Relaxed crystal structures

Na2Mn3O7 (P-1), relaxed in r2SCAN+U:
{"group": "P-1", "cell": {"a": 6.702, "b": 6.738, "c": 7.552, "alpha": 103.58, "beta": 109.28, "gamma": 111.29}, "sites": [["Na", "2i", 0.1638, 0.172, 0.4364], ["Na", "2i", 0.2387, 0.314, 0.0227], ["Mn", "2i", 0.1423, 0.6399, 0.4193], ["Mn", "2i", 0.2793, 0.7808, 0.8584], ["Mn", "2i", 0.4232, 0.9206, 0.279], ["O", "2i", 0.0469, 0.356, 0.2217], ["O", "2i", 0.1132, 0.8007, 0.2535], ["O", "2i", 0.1894, 0.5105, 0.6338], ["O", "2i", 0.2372, 0.9144, 0.6528], ["O", "2i", 0.3703, 0.6816, 0.0635], ["O", "2i", 0.3771, 0.0563, 0.0854], ["O", "2i", 0.4713, 0.7927, 0.4816]]}

NaMn7O12 (Im-3), relaxed in r2SCAN+U:
{"group": "Im-3", "cell": {"a": 7.323}, "sites": [["Na", "2a", 0, 0, 0], ["Mn", "6b", 0, 0.5, 0.5], ["Mn", "8c", 0.25, 0.25, 0.25], ["O", "24g", 0, 0.3118, 0.1832]]}

MnO2 (Pnma), relaxed in r2SCAN+U:
{"group": "Pbnm", "cell": {"a": 4.424, "b": 26.754, "c": 2.875}, "sites": [["Mn", "4c", 0.034, 0.0464, 0.75], ["Mn", "4c", 0.5343, 0.1275, 0.25], ["Mn", "4c", 0.0345, 0.2092, 0.75], ["O", "4c", 0.2195, 0.0112, 0.25], ["O", "4c", 0.8305, 0.0767, 0.25], ["O", "4c", 0.3386, 0.0957, 0.75], ["O", "4c", 0.7284, 0.1594, 0.75], ["O", "4c", 0.2272, 0.1771, 0.25], ["O", "4c", 0.8412, 0.2413, 0.25]]}

Mn16O31 (Fmm2), relaxed in r2SCAN+U:
{"group": "Fmm2", "cell": {"a": 12.418, "b": 11.58, "c": 12.476}, "sites": [["Mn", "4a", 0, 0, 0.992], ["Mn", "4a", 0, 0, 0.505], ["Mn", "8c", 0, 0.2468, 0.0091], ["Mn", "8d", 0.2512, 0, 0.2559], ["Mn", "8b", 0.25, 0.25, 0.2553], ["Mn", "8c", 0, 0.1308, 0.2635], ["Mn", "8c", 0, 0.1257, 0.7545], ["Mn", "16e", 0.2515, 0.1245, 0.0063], ["O", "4a", 0, 0, 0.8506], ["O", "4a", 0, 0, 0.35], ["O", "4a", 0, 0, 0.6568], ["O", "8c", 0, 0.2525, 0.1608], ["O", "8c", 0, 0.2363, 0.8606], ["O", "8d", 0.2513, 0, 0.409], ["O", "8d", 0.2546, 0, 0.1034], ["O", "8b", 0.25, 0.25, 0.4092], ["O", "8b", 0.25, 0.25, 0.1026], ["O", "16e", 0.1537, 0.124, 0.2541], ["O", "16e", 0.1526, 0.1252, 0.756], ["O", "16e", 0.0968, 0.1198, 0.0159], ["O", "16e", 0.4032, 0.1262, 0.0037]]}

NaMn23O48 (Cmmm), relaxed in r2SCAN+U:
{"group": "Cmmm", "cell": {"a": 12.435, "b": 12.481, "c": 8.674}, "sites": [["Na", "2a", 0, 0, 0], ["Mn", "4k", 0, 0, 0.3366], ["Mn", "2b", 0.5, 0, 0], ["Mn", "4l", 0, 0.5, 0.3332], ["Mn", "4e", 0.25, 0.25, 0], ["Mn", "8m", 0.25, 0.25, 0.3335], ["Mn", "8n", 0, 0.253, 0.1643], ["Mn", "4j", 0, 0.2504, 0.5], ["Mn", "8o", 0.2484, 0, 0.1695], ["Mn", "4h", 0.2513, 0, 0.5], ["O", "4i", 0, 0.1649, 0], ["O", "4i", 0, 0.3508, 0], ["O", "8p", 0.2473, 0.0972, 0], ["O", "8n", 0, 0.1529, 0.3322], ["O", "8n", 0, 0.3481, 0.3354], ["O", "16r", 0.2548, 0.0981, 0.3353], ["O", "8o", 0.1049, 0, 0.189], ["O", "8o", 0.403, 0, 0.1665], ["O", "16r", 0.1529, 0.2507, 0.1669], ["O", "4h", 0.0993, 0, 0.5], ["O", "4h", 0.4034, 0, 0.5], ["O", "8q", 0.1526, 0.248, 0.5]]}

Mn16O31 (Cm), relaxed in r2SCAN+U:
{"group": "Cm", "cell": {"a": 9.183, "b": 11.565, "c": 9.132, "beta": 89.54}, "sites": [["Mn", "2a", 0.4856, 0, 0.8653], ["Mn", "2a", 0.9836, 0, 0.8598], ["Mn", "4b", 0.4876, 0.2508, 0.8617], ["Mn", "2a", 0.2647, 0, 0.3712], ["Mn", "2a", 0.7919, 0, 0.3644], ["Mn", "4b", 0.2905, 0.2505, 0.3611], ["Mn", "4b", 0.0384, 0.1231, 0.126], ["Mn", "4b", 0.5469, 0.1304, 0.1292], ["Mn", "4b", 0.2364, 0.1261, 0.6351], ["Mn", "4b", 0.7356, 0.1255, 0.6317], ["O", "2a", 0.9506, 0, 0.2315], ["O", "4b", 0.4507, 0.254, 0.2294], ["O", "2a", 0.327, 0, 0.7303], ["O", "2a", 0.8249, 0, 0.7284], ["O", "4b", 0.3257, 0.2488, 0.7286], ["O", "2a", 0.1196, 0, 0.0149], ["O", "2a", 0.6161, 0, 0.027], ["O", "4b", 0.1259, 0.2358, 0.0086], ["O", "2a", 0.1455, 0, 0.528], ["O", "2a", 0.6551, 0, 0.5228], ["O", "4b", 0.155, 0.2491, 0.522], ["O", "4b", 0.0719, 0.1245, 0.7582], ["O", "4b", 0.578, 0.1246, 0.7662], ["O", "4b", 0.2042, 0.1225, 0.2563], ["O", "4b", 0.697, 0.1232, 0.2704], ["O", "4b", 0.4074, 0.1258, 0.9735], ["O", "4b", 0.9013, 0.1238, 0.9706], ["O", "4b", 0.3663, 0.1203, 0.4678], ["O", "4b", 0.872, 0.1266, 0.4732]]}

Mn16O31 (Amm2), relaxed in r2SCAN+U:
{"group": "Amm2", "cell": {"a": 5.781, "b": 12.437, "c": 12.488}, "sites": [["Mn", "2a", 0, 0, 0.988], ["Mn", "2a", 0, 0, 0.5037], ["Mn", "2b", 0.5, 0, 0.0088], ["Mn", "2b", 0.5, 0, 0.5032], ["Mn", "4d", 0, 0.252, 0.2531], ["Mn", "4e", 0.5, 0.2501, 0.2526], ["Mn", "4c", 0.2552, 0, 0.2588], ["Mn", "4c", 0.2554, 0, 0.7523], ["Mn", "8f", 0.2493, 0.2513, 0.0037], ["O", "2a", 0, 0, 0.8477], ["O", "2a", 0, 0, 0.3486], ["O", "2a", 0, 0, 0.6574], ["O", "2b", 0.5, 0, 0.1578], ["O", "2b", 0.5, 0, 0.8541], ["O", "2b", 0.5, 0, 0.3635], ["O", "2b", 0.5, 0, 0.6584], ["O", "4d", 0, 0.2522, 0.4061], ["O", "4d", 0, 0.2523, 0.1011], ["O", "4e", 0.5, 0.2515, 0.4068], ["O", "4e", 0.5, 0.2498, 0.1], ["O", "8f", 0.2465, 0.1544, 0.2513], ["O", "8f", 0.2538, 0.1517, 0.7538], ["O", "8f", 0.2424, 0.0959, 0.0112], ["O", "8f", 0.2475, 0.4024, 0.0058]]}
